Monoclinic Sc6N3S2O from first principles

Sc6N3S2O was derived from Sc2NO (R-3m; itself a constructed crystal) by replacing 66.7% of the O by S in an ordered pattern.

Method
r2SCAN: meta-GGA DFT, gave the structure
PBEsol: plane-wave DFT, relaxed for itself
MACE-MPA-0: machine-learned potential, relaxed for itself

Computing times, on virtual CPUs of a shared AMD EPYC server
Method | k-points | One run
r2SCAN | 7×7×6 | 94 s on 1 CPU
PBEsol | 7×7×6 | 50 s on 1 CPU
MACE-MPA-0 | n/a | under 1 s on 1 CPU
One run is the wall time to compute the 12-atom cell from scratch, at fixed geometry with those k-points, plus any analysis of its bands, orbitals and charges, which differs between methods.

The formation energy's elemental references include the S8 molecule. The density of states is a broadened average over interpolated bands, and can be 20% or more from the value at the Fermi level itself.

Properties
Property | r2SCAN | PBEsol | MACE-MPA-0
Formation energy (eV/atom) | −2.279 | −2.172 | −2.086
Volume per atom (Å³) | 13.34 | 12.99 | 13.20
Bulk modulus (GPa) | n/a | 159 | 142
Density of states within 0.4 eV of E_F (states/eV per atom) | 0.30 | 0.29 | n/a

It has no band gap in r2SCAN, and the states at the Fermi level are mainly Sc d.

Stability
At 0 K, r2SCAN finds no imaginary vibration at the zone centre. Its r2SCAN energy of mixing from Sc2NO and Sc2NS in the R-3m structure is +75 meV/atom.

Structure
The crystal is monoclinic (C2/m). Its primitive cell in fractional coordinates:
a, b, c = 5.751, 5.76, 5.896 Å; α, β, γ = 108.77°, 99.27°, 59.95°
N 0.9958 0.5021 0.5
N 0.3333 0.8333 0.5
N 0.6709 0.1646 0.5
S 0.998 0.001 0
S 0.6687 0.6657 0
O 0.3333 0.3333 0
Sc 0.0177 0.7465 0.2889
Sc 0.3333 0.1159 0.2771
Sc 0.6489 0.4309 0.2889
Sc 0.3333 0.5507 0.7229
Sc 0.6489 0.9202 0.7111
Sc 0.0177 0.2358 0.7111